Computed properties of La2SSe2 (P-6m2)

The formula and the starting structure were drawn at random, so another structure may well be more stable.

We optimised the atoms and lattice with plane-wave PBE in VASP, keeping the symmetry. We then ran the hybrid HSE06@PBE (GPAW) and LDA+SOC (GPAW) on the result. For comparison we relaxed it with the machine-learned potential PET-MAD-S 1.6.

The formation energy's elemental references include the S8 molecule.

The crystal is hexagonal (P-6m2). Its primitive cell in fractional coordinates:
a, b, c = 4.635, 4.635, 9.438 Å; α, β, γ = 90°, 90°, 120°
S 0 0 0.5
Se 0.6667 0.3333 0.176
Se 0.6667 0.3333 0.824
La 0.3333 0.6667 0
La 0.6667 0.3333 0.5

Property | Method and value
Band gap (eV) | PBE gives 1.29, HSE06@PBE gives 1.99, LDA+SOC gives 1.10
Formation energy (eV/atom) | PBE gives −1.810, PET-MAD-S 1.6 gives −2.093
Volume per atom (Å³) | PBE gives 35.11, PET-MAD-S 1.6 gives 34.78
Bulk modulus (GPa) | PBE gives 48, PET-MAD-S 1.6 gives 46
Harmonic-mean electron mass (m_e) | PBE gives 0.922, LDA+SOC gives 0.879
Harmonic-mean hole mass (m_e) | PBE gives 0.44, LDA+SOC gives 0.43
Mean electronic permittivity | PBE gives 5.93
Shear modulus (GPa) | PBE gives 10, PET-MAD-S 1.6 gives 10
Highest TO phonon at Γ (cm⁻¹) | PBE gives 303, PET-MAD-S 1.6 gives 305

In PBE the gap is indirect; the valence edge is mainly Se p; the conduction edge is mainly La d.

At 0 K, PBE finds it unstable, with imaginary vibration at the zone centre (down to 55i cm⁻¹).

Computing times, on virtual CPUs of a shared server
Method | k-points | One run
PBE (VASP) | 6×6×3 | not given
LDA+SOC (GPAW) | 6×6×3 | 80 s on 2 CPUs
r2SCAN (VASP) | 6×6×3 | not given
HSE06@PBE (GPAW) | 3×3×2 | 2.3 min on 2 CPUs
PET-MAD-S 1.6 | n/a | under 1 s on 1 CPU
One run is the wall time to compute the 5-atom cell from scratch, at fixed geometry with those k-points, plus any analysis of its bands, orbitals and charges, which differs between methods.